Relaxed point defects in KBa3ZnTa3N8 (P21/c)

Each is one defect in a periodic cell, named by the atoms that it adds and removes. Nearby atoms may have rearranged, and its site needn't be the most stable one. Unless it was free, the lattice is the bulk crystal's, which may come from another functional.

One N vacancy (Ba24K8N63Ta24Zn8, charge +3), loosely relaxed in r2SCAN:
127
Lattice="11.8592 0 0.001 0 11.9212 0 -0.2414 0 16.3683" pbc="T T T"
N 9.291 3.832 0.231
N 11.46 8.681 0.438
N 5.522 8.51 0.584
Ba 4.391 10.851 0.637
Ba 10.264 11.029 0.698
Ba 4.564 6.079 1.051
Ta 7.325 8.804 1.058
Zn 7.542 3.523 1.223
Zn 1.716 3.592 1.239
Ta 1.302 8.884 1.209
N 7.499 10.8 1.189
Ba 10.163 6.473 1.279
N 1.609 10.855 1.345
N 0.724 5.14 1.76
N 1.558 1.892 2.125
N 7.597 1.752 2.176
N 6.688 4.93 2.283
Ba 4.755 2.792 2.463
N 7.836 7.876 2.722
Ta 7.204 0.005 2.777
Ta 1.248 0.158 2.845
Ba 10.537 2.963 2.789
N 1.302 7.989 2.99
N 11.172 0.14 3.106
N 5.26 11.866 3.075
Ta 1.507 6.081 3.285
K 3.969 8.987 3.444
Ta 7.536 6.108 3.491
N 3.401 5.658 3.609
K 10.215 9.018 3.61
N 9.317 5.38 3.892
N 8.264 11.383 4.356
N 2.326 11.756 4.456
K 7.447 3.018 4.713
Ta 10.095 0.097 4.756
Ta 4.252 0.201 4.755
K 1.781 2.944 4.839
N 0.538 5.721 4.942
N 4.517 2.087 5.149
N 6.402 6.275 5.083
Ta 4.448 6.117 5.284
N 9.962 1.941 5.357
Ta 10.484 5.901 5.406
Ba 6.968 9 5.592
Ba 1.093 8.676 5.795
N 10.213 7.653 6.014
N 3.966 7.802 5.962
N 10.931 10.894 6.011
N 4.951 11.052 6.141
N 4.218 4.895 6.795
Ba 7.372 0.359 7
Ta 4.525 2.926 6.962
N 10.159 4.796 6.987
Zn 10.085 9.403 7.009
Ba 1.305 0.123 7.114
Ta 10.367 2.813 7.099
Zn 4.136 9.513 7.063
Ba 7.375 5.105 7.486
N 0.291 2.583 7.634
Ba 1.492 4.918 7.573
N 6.227 2.739 7.744
N 8.345 9.765 7.885
N 3.26 2.232 8.204
N 2.491 9.665 8.196
N 9.262 2.095 8.485
N 11.372 9.201 8.615
N 5.456 9.292 8.652
Ba 4.196 6.992 8.777
Ba 10.205 6.844 8.867
Zn 1.572 2.367 9.261
Zn 7.523 2.492 9.345
Ta 7.218 9.076 9.261
Ba 4.385 11.724 9.262
N 7.459 7.101 9.421
Ta 1.195 8.993 9.42
Ba 10.169 11.524 9.391
N 1.463 7.016 9.556
N 0.748 0.825 10.169
N 1.578 4.079 10.347
N 6.638 1.026 10.387
N 7.433 4.234 10.359
Ba 4.673 3.158 10.53
Ba 10.61 2.94 10.742
Ta 1.183 5.779 11.047
Ta 7.101 5.974 10.969
N 7.614 9.996 10.988
N 1.19 9.843 11.238
N 11.085 5.713 11.328
N 5.162 6.097 11.306
K 3.859 8.87 11.609
Ta 1.456 11.737 11.588
Ta 7.459 11.811 11.646
K 10.08 8.926 11.737
N 3.367 0.232 11.878
N 9.286 0.572 12.07
N 8.208 6.455 12.569
N 2.239 6.143 12.69
K 1.825 2.883 12.807
K 7.404 2.934 12.781
Ta 4.148 5.74 12.951
Ta 10.016 5.832 12.951
N 0.464 0.202 13.274
N 4.449 3.839 13.326
N 6.37 11.712 13.289
Ta 4.42 11.752 13.507
Ta 10.401 0.123 13.615
N 9.89 3.985 13.713
Ba 6.85 8.931 13.697
Ba 0.955 9.197 13.943
N 10.831 7.021 14.166
N 3.985 10.049 14.194
N 10.079 10.307 14.246
N 4.822 6.762 14.395
N 4.137 1.069 15.018
Ta 4.301 3.039 15.123
Ba 7.215 5.628 15.116
N 10.128 1.337 15.234
Zn 9.944 8.5 15.165
Ba 1.244 5.964 15.311
Zn 4.042 8.339 15.272
Ta 10.314 3.244 15.39
Ba 7.227 0.991 15.706
Ba 1.493 0.902 15.769
N 8.18 8.128 16.008
N 5.882 3.356 16.101
N 2.71 3.594 16.108
N 2.323 8.18 16.321

One N vacancy (Ba24K8N63Ta24Zn8, charge -3), loosely relaxed in r2SCAN:
127
Lattice="11.8592 0 0.001 0 11.9212 0 -0.2414 0 16.3683" pbc="T T T"
N 3.474 3.867 0.173
N 9.426 3.912 0.2
N 5.492 8.735 0.54
N 11.428 8.665 0.541
Ba 4.458 11.165 0.835
Ba 10.507 11.16 0.765
Zn 1.679 3.513 1.027
Ba 4.408 6.295 1.097
Ta 7.272 8.826 1.149
Ta 1.38 8.854 1.114
Zn 7.69 3.466 1.155
N 1.691 10.795 1.223
Ba 10.311 6.273 1.26
N 7.692 10.753 1.385
N 0.829 5.042 1.991
N 1.683 1.811 2.1
N 6.727 4.944 2.102
N 8.081 1.763 2.164
Ba 10.741 2.797 2.526
Ba 4.632 3.006 2.585
Ta 1.528 0.078 2.81
N 1.724 7.93 2.843
Ta 7.435 0.134 2.86
N 7.426 7.915 2.918
N 5.531 0.447 3.14
Ta 7.481 6.043 3.441
Ta 1.619 6.073 3.368
K 9.938 9.121 3.448
N 11.441 11.779 3.407
K 4.252 8.869 3.458
N 3.44 5.408 3.772
N 9.354 5.518 3.783
Ta 4.088 0.153 4.474
N 8.393 11.528 4.53
K 7.689 2.945 4.703
K 1.511 3.04 4.695
Ta 10.267 0.184 4.92
N 0.506 6.027 4.996
N 6.434 5.932 5.108
N 10.334 2.117 5.263
Ta 10.435 6.073 5.35
N 3.892 1.877 5.432
Ta 4.477 5.917 5.387
Ba 1.074 8.889 5.57
N 4.808 10.749 5.638
Ba 6.988 8.714 5.687
N 10.023 7.83 5.918
N 4.046 7.634 6.003
N 10.961 11.138 6.398
Ba 6.983 0.054 6.92
Ba 1.578 0.369 6.934
N 10.176 4.919 6.914
Zn 4.064 9.482 6.909
N 4.159 4.788 6.961
Ta 4.396 2.791 7.084
Ta 10.449 2.938 7.058
Zn 10.106 9.479 7.057
N 6.24 2.542 7.488
Ba 7.391 4.887 7.53
Ba 1.411 5.135 7.527
N 0.343 2.734 7.73
N 2.383 9.733 7.95
N 8.382 9.716 8.046
N 9.218 2.293 8.375
N 3.369 2.037 8.521
N 5.441 9.352 8.464
Ba 10.1 6.924 8.842
Ba 4.244 6.951 8.768
N 11.307 9.192 8.774
Zn 7.422 2.351 9.233
Ba 10.278 11.717 9.17
Zn 1.582 2.457 9.34
Ta 1.241 9.043 9.319
Ta 7.113 9.04 9.281
N 7.3 7.045 9.375
Ba 4.161 11.535 9.509
N 1.606 7.096 9.568
N 6.547 0.9 10.235
N 7.321 4.144 10.336
N 0.635 1.027 10.379
N 1.617 4.166 10.416
Ba 10.566 3.049 10.731
Ba 4.611 3.051 10.767
Ta 7.02 5.905 10.955
N 1.563 9.983 11.039
Ta 1.206 5.883 11.052
N 7.204 9.856 11.095
N 11.095 5.904 11.245
N 5.094 6.012 11.315
K 9.879 8.982 11.634
Ta 7.341 11.743 11.577
K 3.967 8.796 11.726
Ta 1.432 11.826 11.664
N 9.221 0.354 11.88
N 3.279 0.546 12.024
N 8.136 6.422 12.509
N 2.211 6.3 12.719
K 7.482 2.869 12.881
Ta 10.001 5.867 12.881
K 1.637 2.974 12.974
Ta 4.112 5.815 13.013
N 6.305 11.909 13.239
N 0.327 11.792 13.28
N 4.292 3.935 13.47
N 9.968 4.01 13.46
Ta 10.229 11.842 13.547
Ta 4.358 11.885 13.58
Ba 0.896 9.048 13.858
Ba 6.848 8.995 13.852
N 3.944 10.134 14.116
N 10.745 7.002 14.194
N 9.784 10.138 14.201
N 4.875 6.92 14.347
N 9.896 1.168 15.028
N 4.056 1.127 15.13
Ta 10.273 3.12 15.215
Ba 7.271 5.6 15.173
Ta 4.41 3.08 15.262
Ba 1.138 5.759 15.254
Zn 3.996 8.513 15.274
Zn 9.889 8.454 15.311
Ba 1.319 0.87 15.701
N 0.228 3.269 15.721
Ba 7.266 0.81 15.752
N 6.179 3.199 15.911
N 2.238 8.1 16.11
N 8.131 8.019 16.17

One N vacancy (Ba24K8N63Ta24Zn8, charge +1), loosely relaxed in r2SCAN:
127
Lattice="11.8592 0 0.001 0 11.9212 0 -0.2414 0 16.3683" pbc="T T T"
N 0.106 3.645 0.04
N 9.026 3.836 0.151
N 11.426 8.627 0.431
N 5.497 8.533 0.55
Ba 4.278 10.899 0.585
Ba 10.273 11.004 0.677
Ba 4.573 6.039 0.998
Ta 7.292 8.794 1.043
Ba 10.17 6.325 1.119
Ta 1.281 8.809 1.176
N 7.492 10.788 1.155
Zn 7.417 3.534 1.253
Zn 1.601 3.854 1.408
N 1.57 10.787 1.385
N 7.573 1.728 2.185
N 1.772 1.857 2.228
Ba 4.573 2.756 2.427
N 6.619 4.906 2.409
Ba 10.448 2.902 2.553
N 7.739 7.873 2.735
Ta 7.179 11.894 2.748
Ta 1.301 0.139 2.864
N 1.269 7.761 2.892
N 11.199 0.263 3.044
N 5.236 11.821 3.089
K 4.03 8.907 3.343
Ta 1.687 5.968 3.392
Ta 7.563 6.1 3.513
K 10.215 8.915 3.524
N 3.552 5.761 3.705
N 9.406 5.422 3.79
N 8.298 11.323 4.281
N 2.33 11.603 4.509
Ta 10.115 0.078 4.671
K 7.401 3.013 4.66
Ta 4.24 0.167 4.773
K 1.638 2.789 4.893
N 0.623 5.526 4.923
N 4.431 2.07 5.164
N 6.547 6.286 5.19
Ta 10.559 5.852 5.346
N 9.894 1.857 5.432
Ta 4.597 6.146 5.373
Ba 6.992 9.03 5.57
Ba 1.188 8.734 5.727
N 11.017 10.811 5.821
N 10.398 7.618 5.962
N 4.093 7.84 6.003
N 5.032 11.082 6.159
Ba 7.46 0.371 6.941
N 10.128 4.783 6.924
N 4.324 4.906 6.863
Zn 10.154 9.434 6.937
Ta 4.534 2.909 6.97
Ta 10.359 2.8 7.108
Zn 4.203 9.56 7.082
Ba 1.247 0.071 7.155
Ba 7.401 5.039 7.547
N 0.298 2.567 7.599
Ba 1.554 4.886 7.563
N 6.245 2.654 7.721
N 8.421 9.734 7.858
N 3.258 2.262 8.228
N 2.553 9.7 8.203
N 9.276 2.094 8.521
N 11.432 9.293 8.535
N 5.51 9.332 8.672
Ba 10.233 6.905 8.776
Ba 4.241 7.039 8.808
Zn 1.549 2.363 9.266
Ta 7.276 9.088 9.255
Ba 4.427 11.764 9.271
Zn 7.518 2.461 9.369
N 7.495 7.114 9.43
Ta 1.224 9.017 9.383
N 1.477 7.032 9.463
Ba 10.147 11.522 9.49
N 0.711 0.848 10.193
N 1.545 4.097 10.327
N 7.424 4.226 10.349
N 6.612 1.064 10.448
Ba 4.664 3.169 10.588
Ba 10.608 2.98 10.8
Ta 1.163 5.823 10.981
Ta 7.104 5.969 10.968
N 7.682 10.046 10.952
N 11.069 5.819 11.219
N 1.182 9.842 11.207
N 5.157 6.079 11.269
K 3.844 8.897 11.642
Ta 1.438 11.736 11.6
Ta 7.446 11.838 11.689
K 10.108 8.91 11.758
N 3.351 0.238 11.864
N 9.247 0.63 12.103
N 2.219 6.204 12.617
N 8.162 6.415 12.581
K 1.746 2.88 12.813
K 7.493 2.977 12.809
Ta 4.121 5.778 12.917
Ta 10.042 5.877 12.893
N 0.45 0.169 13.278
N 4.359 3.89 13.345
N 6.329 11.727 13.309
Ta 4.37 11.777 13.528
Ta 10.374 0.104 13.646
N 10.092 4.069 13.613
Ba 6.839 8.952 13.728
Ba 0.943 9.212 13.985
N 10.849 7.1 14.079
N 3.977 10.054 14.181
N 10.013 10.276 14.231
N 4.819 6.819 14.332
N 4.024 1.078 15.035
Ba 7.186 5.595 15.06
Zn 9.917 8.483 15.149
N 10.093 1.227 15.247
Ta 4.25 3.057 15.161
Ba 1.175 5.778 15.168
Zn 4.002 8.343 15.258
Ta 10.184 3.22 15.4
Ba 7.222 1.036 15.725
Ba 1.267 1.285 15.901
N 8.166 8.059 16.027
N 5.838 3.357 16.107
N 2.84 3.708 16.279
N 2.281 8.148 16.272

One N vacancy (Ba24K8N63Ta24Zn8, charge -1, atomic moments summing to 1 μB), loosely relaxed in r2SCAN:
127
Lattice="11.8592 0 0.001 0 11.9212 0 -0.2414 0 16.3683" pbc="T T T"
N 0.094 3.665 0.007
N 9.015 3.751 0.137
N 5.496 8.54 0.546
N 11.412 8.581 0.511
Ba 4.244 10.891 0.58
Ba 10.3 10.96 0.68
Ba 4.435 6.081 1.043
Ta 7.284 8.803 1.07
Ba 10.337 6.169 1.159
Ta 1.303 8.762 1.21
N 7.49 10.798 1.17
Zn 7.408 3.51 1.266
N 1.542 10.769 1.359
Zn 1.55 3.961 1.455
N 7.561 1.728 2.212
N 1.752 1.784 2.213
N 6.627 4.975 2.289
Ba 4.489 2.862 2.441
Ba 10.469 2.869 2.561
N 7.68 7.951 2.814
Ta 7.157 11.897 2.762
Ta 1.281 0.086 2.865
N 11.169 0.219 3.059
N 1.504 8 3.053
N 5.214 11.816 3.085
Ta 1.607 6.077 3.346
K 4.103 8.92 3.388
Ta 7.546 6.118 3.467
K 10.223 8.913 3.493
N 3.519 5.707 3.725
N 9.358 5.402 3.8
N 8.263 11.33 4.311
N 2.334 11.596 4.516
K 7.386 3.048 4.635
Ta 10.085 0.082 4.684
Ta 4.229 0.174 4.769
K 1.666 2.916 4.787
N 0.649 5.842 5.048
N 6.508 6.211 5.139
N 4.416 2.079 5.165
Ta 10.545 5.908 5.322
N 9.871 1.887 5.395
Ta 4.547 6.117 5.352
Ba 7.018 8.972 5.574
Ba 1.18 8.675 5.716
N 10.972 10.851 5.881
N 10.216 7.644 5.971
N 4.107 7.834 6.009
N 5.021 11.092 6.168
Ba 7.436 0.366 6.934
N 10.193 4.782 6.907
N 4.277 4.887 6.873
Ta 4.529 2.907 6.974
Zn 10.13 9.432 6.953
Ba 1.271 0.053 7.098
Ta 10.38 2.799 7.076
Zn 4.201 9.55 7.069
N 0.328 2.537 7.536
Ba 1.522 4.894 7.528
Ba 7.426 5.06 7.493
N 6.261 2.687 7.703
N 8.398 9.773 7.887
N 2.553 9.69 8.219
N 3.289 2.231 8.256
N 9.304 2.109 8.507
N 11.411 9.27 8.564
N 5.498 9.319 8.693
Ba 10.229 6.883 8.77
Ba 4.22 7.027 8.784
Zn 1.546 2.352 9.232
Zn 7.54 2.474 9.341
Ta 7.269 9.09 9.271
Ba 4.416 11.741 9.266
N 7.513 7.113 9.421
Ta 1.218 9.007 9.391
N 1.466 7.02 9.464
Ba 10.155 11.53 9.459
N 0.715 0.839 10.187
N 1.511 4.076 10.312
N 6.642 1.052 10.409
N 7.464 4.222 10.351
Ba 4.695 3.152 10.56
Ba 10.596 2.981 10.815
Ta 1.156 5.802 10.977
Ta 7.121 5.966 10.961
N 7.67 10.03 10.98
N 11.063 5.813 11.233
N 5.171 6.056 11.231
N 1.192 9.827 11.216
K 3.847 8.868 11.642
Ta 1.446 11.726 11.592
Ta 7.461 11.84 11.679
K 10.118 8.901 11.763
N 3.359 0.232 11.85
N 9.27 0.604 12.096
N 2.246 6.165 12.588
N 8.151 6.424 12.592
K 1.78 2.867 12.814
K 7.455 2.998 12.849
Ta 4.152 5.755 12.894
Ta 10.028 5.866 12.906
N 0.468 0.16 13.273
N 4.409 3.869 13.312
N 6.352 11.77 13.3
Ta 4.389 11.776 13.514
Ta 10.397 0.078 13.647
N 10.053 4.045 13.59
Ba 6.866 8.961 13.745
Ba 0.942 9.217 14.025
N 10.849 7.076 14.095
N 4.023 10.045 14.149
N 10.056 10.247 14.241
N 4.838 6.824 14.291
N 4.005 1.057 15.014
Ta 4.268 3.034 15.134
N 10.122 1.196 15.244
Ba 7.179 5.63 15.195
Ba 1.204 5.772 15.177
Zn 4.026 8.341 15.242
Zn 9.938 8.433 15.216
Ta 10.179 3.192 15.378
Ba 7.245 1.027 15.752
Ba 1.273 1.327 15.937
N 8.158 8.104 16.04
N 5.845 3.304 16.105
N 2.84 3.684 16.213
N 2.302 8.2 16.234

One N vacancy (Ba24K8N63Ta24Zn8, charge +2, atomic moments summing to 0.5 μB), loosely relaxed in r2SCAN:
127
Lattice="11.8592 0 0.001 0 11.9212 0 -0.2414 0 16.3683" pbc="T T T"
N 9.336 3.852 0.244
N 11.454 8.67 0.443
N 5.524 8.512 0.581
Ba 4.359 10.849 0.622
Ba 10.281 11.016 0.685
Ba 4.562 6.078 1.058
Ta 7.324 8.797 1.064
Zn 7.592 3.522 1.214
Ta 1.296 8.891 1.211
N 7.513 10.79 1.194
Zn 1.784 3.621 1.316
Ba 10.205 6.419 1.265
N 1.593 10.875 1.327
N 0.783 5.154 1.854
N 7.587 1.745 2.176
N 1.615 1.9 2.172
N 6.713 4.924 2.284
Ba 4.793 2.783 2.445
Ba 10.596 2.983 2.737
N 7.825 7.876 2.738
Ta 1.263 0.161 2.846
Ta 7.203 11.917 2.773
N 1.32 8.031 3.014
N 11.18 0.178 3.092
N 5.258 11.856 3.077
Ta 1.544 6.126 3.336
K 3.984 8.99 3.441
Ta 7.556 6.101 3.494
N 3.443 5.686 3.63
K 10.222 9.01 3.589
N 9.348 5.386 3.887
N 8.272 11.383 4.351
N 2.331 11.722 4.464
Ta 10.101 0.112 4.739
K 7.469 3.021 4.694
Ta 4.25 0.2 4.754
K 1.786 2.971 4.831
N 0.562 5.766 4.996
N 4.503 2.09 5.146
N 6.429 6.262 5.097
Ta 4.474 6.125 5.3
N 9.956 1.944 5.37
Ta 10.497 5.913 5.412
Ba 6.981 8.995 5.58
Ba 1.095 8.704 5.797
N 10.204 7.666 6.015
N 3.995 7.816 5.972
N 10.943 10.899 5.984
N 4.97 11.064 6.141
N 4.226 4.897 6.809
Ba 7.381 0.366 6.985
Ta 4.519 2.924 6.959
N 10.161 4.804 6.99
Zn 10.087 9.426 7.002
Ba 1.304 0.126 7.108
Ta 10.367 2.821 7.105
Zn 4.139 9.535 7.059
Ba 7.382 5.09 7.49
N 0.293 2.582 7.631
Ba 1.498 4.916 7.58
N 6.221 2.727 7.74
N 8.344 9.779 7.879
N 3.249 2.236 8.204
N 2.491 9.679 8.195
N 9.255 2.105 8.489
N 11.372 9.214 8.611
N 5.448 9.311 8.654
Ba 4.198 7.01 8.778
Ba 10.193 6.858 8.862
Zn 1.556 2.367 9.269
Zn 7.51 2.491 9.348
Ta 7.212 9.081 9.25
Ba 4.384 11.737 9.268
N 7.438 7.103 9.398
Ta 1.196 9.001 9.417
Ba 10.168 11.533 9.401
N 1.469 7.023 9.55
N 0.734 0.831 10.187
N 6.629 1.026 10.387
N 1.587 4.083 10.353
N 7.416 4.24 10.352
Ba 4.649 3.173 10.53
Ba 10.585 2.944 10.771
Ta 1.184 5.786 11.047
Ta 7.083 5.984 10.957
N 7.597 9.985 10.981
N 1.192 9.837 11.237
N 11.086 5.729 11.303
N 5.144 6.094 11.298
K 3.864 8.874 11.621
Ta 1.449 11.732 11.601
Ta 7.446 11.8 11.642
K 10.07 8.909 11.726
N 3.36 0.232 11.882
N 9.284 0.531 12.038
N 8.194 6.497 12.536
N 2.226 6.153 12.699
K 1.804 2.89 12.828
K 7.326 2.915 12.769
Ta 9.993 5.83 12.917
Ta 4.138 5.747 12.957
N 0.46 0.174 13.287
N 4.428 3.846 13.335
N 6.357 11.716 13.286
Ta 4.407 11.754 13.518
Ta 10.386 0.059 13.595
N 9.783 3.973 13.579
Ba 6.852 8.932 13.708
Ba 0.948 9.158 13.966
N 10.812 6.959 14.186
N 3.987 10.044 14.194
N 10.064 10.238 14.212
N 4.835 6.771 14.385
N 4.116 1.072 15.029
Ta 4.325 3.043 15.143
Ba 7.235 5.617 15.107
N 10.054 1.238 15.194
Zn 9.94 8.455 15.174
Ta 10.174 3.166 15.257
Ba 1.223 5.886 15.345
Zn 4.03 8.328 15.274
Ba 7.206 0.959 15.709
Ba 1.434 1.021 15.79
N 8.174 8.109 16.018
N 5.935 3.336 16.081
N 2.799 3.619 16.192
N 2.32 8.195 16.331

One N vacancy (Ba24K8N63Ta24Zn8, charge -2, atomic moments summing to 0.5 μB), loosely relaxed in r2SCAN:
127
Lattice="11.8592 0 0.001 0 11.9212 0 -0.2414 0 16.3683" pbc="T T T"
N 8.878 3.743 0.072
N 11.805 3.81 0.155
N 11.366 8.471 0.465
N 5.466 8.548 0.568
Ba 4.126 10.964 0.648
Ba 10.435 10.96 0.74
Ba 4.36 6.023 0.933
Ta 7.28 8.808 1.006
N 7.579 10.794 1.092
Ba 10.133 6.234 1.152
Ta 1.255 8.503 1.21
Zn 7.29 3.512 1.256
N 1.471 10.485 1.435
Zn 1.118 4.468 1.58
N 7.495 1.713 2.191
N 2.474 1.162 2.26
N 6.643 4.978 2.35
Ba 4.359 2.954 2.512
Ba 10.19 2.95 2.599
N 7.771 7.934 2.724
Ta 7.237 11.834 2.721
Ta 1.456 11.71 2.951
N 11.397 0.426 3.095
N 1.456 7.994 3.157
N 5.374 11.53 3.221
K 4.096 8.818 3.326
Ta 1.628 6.1 3.425
Ta 7.55 6.151 3.493
K 10.275 8.899 3.532
N 3.557 5.764 3.729
N 9.345 5.407 3.852
N 8.462 11.289 4.182
Ta 10.216 0.136 4.644
K 1.459 2.711 4.644
K 7.267 3.033 4.615
N 2.441 11.195 4.623
Ta 4.261 0.05 4.783
N 4.325 1.993 5.143
N 0.623 5.851 5.113
N 6.513 6.307 5.157
N 9.823 1.901 5.41
Ta 10.53 5.921 5.375
Ta 4.562 6.149 5.371
Ba 7.014 9.04 5.521
Ba 1.218 8.681 5.785
N 11.038 10.878 5.86
N 10.188 7.664 6.003
N 4.088 7.845 6.059
N 5.085 11.126 6.265
N 4.324 4.851 6.842
Ba 7.535 0.392 6.857
Ta 4.519 2.854 6.932
Zn 10.148 9.472 6.941
N 10.183 4.79 6.954
Ba 1.337 0.032 7.136
Ta 10.376 2.803 7.087
Zn 4.22 9.569 7.101
N 0.329 2.512 7.51
Ba 1.552 4.857 7.488
Ba 7.409 5.059 7.484
N 6.263 2.63 7.652
N 8.4 9.818 7.861
N 3.29 2.214 8.24
N 2.59 9.707 8.301
N 9.319 2.09 8.522
N 11.433 9.32 8.554
N 5.513 9.324 8.73
Ba 10.239 6.912 8.774
Ba 4.201 7.051 8.787
Zn 1.55 2.342 9.222
Zn 7.539 2.465 9.314
Ta 7.296 9.115 9.263
Ba 4.497 11.763 9.277
N 7.546 7.138 9.402
Ta 1.214 9.029 9.424
N 1.451 7.036 9.461
Ba 10.145 11.536 9.484
N 0.703 0.846 10.185
N 1.514 4.06 10.28
N 7.418 4.238 10.279
N 6.668 1.099 10.467
Ba 4.699 3.183 10.521
Ba 10.629 2.967 10.823
Ta 1.156 5.78 10.948
Ta 7.105 5.979 10.916
N 7.714 10.073 10.966
N 11.057 5.773 11.19
N 5.158 6.11 11.18
N 1.155 9.84 11.252
Ta 1.437 11.743 11.6
K 3.806 8.866 11.664
Ta 7.473 11.863 11.721
N 3.354 0.224 11.834
K 10.172 8.99 11.805
N 9.266 0.649 12.171
N 2.261 6.09 12.549
N 8.122 6.39 12.556
K 1.807 2.87 12.849
K 7.491 3.035 12.792
Ta 10.016 5.894 12.85
Ta 4.182 5.762 12.854
N 4.622 3.893 13.229
N 0.481 0.226 13.28
N 6.328 11.743 13.31
Ta 4.358 11.777 13.518
N 10.116 4.115 13.644
Ta 10.423 0.143 13.711
Ba 6.805 8.934 13.699
N 10.804 7.196 13.94
Ba 0.963 9.324 14.114
N 4.84 6.902 14.204
N 3.963 10.061 14.166
N 10.108 10.312 14.315
N 3.957 1.071 14.991
Ta 4.283 3.05 15.022
Ba 7.083 5.596 15.1
Ba 1.075 5.786 15.079
Zn 9.895 8.46 15.177
N 10.15 1.246 15.32
Zn 4.014 8.361 15.268
Ta 10.132 3.237 15.423
Ba 7.24 1.042 15.745
N 2.769 3.805 15.835
N 8.095 8.053 15.952
Ba 1.283 1.562 16.17
N 5.722 3.36 16.17
N 2.283 8.081 16.203

One K vacancy (Ba24K7N64Ta24Zn8, charge -1), loosely relaxed in r2SCAN:
127
Lattice="11.8592 0 0.001 0 11.9212 0 -0.2414 0 16.3683" pbc="T T T"
N 3.279 3.782 0.119
N 9.193 3.7 0.168
N 5.469 8.641 0.548
N 11.423 8.604 0.531
Ba 10.275 10.949 0.628
Ba 4.311 11.001 0.611
Ba 10.473 6.127 1.055
Ba 4.387 6.23 1.129
Ta 1.346 8.81 1.099
Zn 1.615 3.538 1.185
Zn 7.528 3.54 1.22
Ta 7.242 8.84 1.154
N 1.589 10.799 1.225
N 7.522 10.824 1.26
N 6.71 5.072 2.137
N 1.697 1.779 2.182
N 7.574 1.794 2.244
N 0.786 4.957 2.263
Ba 4.674 2.901 2.504
Ba 10.608 2.875 2.519
Ta 1.289 0.048 2.782
Ta 7.203 0.046 2.827
N 1.619 7.956 2.871
N 7.456 8.035 2.957
N 5.253 0.021 3.094
N 11.198 0.064 3.085
Ta 7.549 6.15 3.439
K 4.185 8.994 3.446
K 10.073 8.955 3.434
Ta 1.628 6.108 3.49
N 9.436 5.597 3.717
N 3.498 5.519 3.773
N 2.338 11.493 4.408
N 8.28 11.459 4.42
Ta 10.138 0.14 4.749
Ta 4.199 0.167 4.747
K 1.622 3 4.706
K 7.555 3.057 4.719
N 6.53 6.013 5.118
N 4.226 2.055 5.224
N 0.581 6.087 5.155
N 10.109 2.007 5.298
Ta 4.575 6.028 5.366
Ta 10.475 6.05 5.358
Ba 1.092 8.891 5.64
Ba 7.025 8.873 5.675
N 4.179 7.768 5.964
N 10.057 7.771 5.985
N 4.985 11.046 6.114
N 10.933 10.992 6.087
N 4.261 4.869 6.919
N 10.153 4.864 6.886
Ba 7.354 0.289 7.025
Ta 4.489 2.88 7.019
Zn 4.153 9.499 7.024
Ba 1.388 0.248 7.075
Ta 10.395 2.887 7.066
Zn 10.083 9.479 7.051
Ba 1.508 4.988 7.548
N 6.251 2.635 7.635
Ba 7.42 4.989 7.573
N 0.31 2.666 7.656
N 2.425 9.695 8.001
N 8.362 9.779 8.016
N 3.291 2.18 8.327
N 9.239 2.225 8.432
N 5.425 9.267 8.653
N 11.335 9.255 8.689
Ba 10.202 6.883 8.84
Ba 4.204 6.958 8.805
Zn 1.56 2.43 9.301
Ta 1.228 9.036 9.338
Ta 7.17 9.052 9.318
Ba 4.363 11.701 9.292
Ba 10.232 11.663 9.334
Zn 7.458 2.459 9.358
N 7.452 7.078 9.434
N 1.44 7.052 9.465
N 0.751 0.853 10.183
N 6.645 0.918 10.281
N 1.641 4.157 10.355
N 7.399 4.189 10.376
Ba 4.398 3.082 10.824
Ba 10.726 2.959 10.895
Ta 1.201 5.868 11.014
Ta 7.082 5.932 10.986
N 1.472 9.89 11.117
N 7.366 9.882 11.114
N 5.134 6.018 11.245
N 11.116 5.844 11.325
K 9.932 8.877 11.648
K 4.059 8.958 11.641
Ta 1.504 11.773 11.603
Ta 7.418 11.76 11.621
N 3.394 0.358 11.901
N 9.295 0.395 11.928
N 8.156 6.416 12.59
N 2.272 6.459 12.58
K 7.404 2.922 12.82
Ta 4.141 5.897 12.926
Ta 9.996 5.793 12.95
N 0.407 11.851 13.243
N 6.391 11.893 13.293
N 9.925 3.93 13.477
N 4.233 4.034 13.477
Ta 10.33 11.824 13.547
Ta 4.433 11.863 13.54
Ba 0.947 8.97 13.803
Ba 6.897 9.021 13.851
N 4.045 10.143 14.188
N 9.941 10.086 14.166
N 10.776 6.839 14.318
N 4.943 6.976 14.252
Ba 1.286 5.501 15.001
N 4.106 1.12 15.069
N 10.027 1.078 15.092
Ta 4.3 3.102 15.22
Ta 10.19 3.064 15.245
Ba 7.187 5.659 15.221
Zn 4.009 8.415 15.226
Zn 9.93 8.375 15.246
Ba 1.336 1.104 15.594
Ba 7.256 1.021 15.759
N 5.987 3.32 16.005
N 0.015 3.357 16.016
N 2.241 8.066 16.114
N 8.183 8.113 16.203
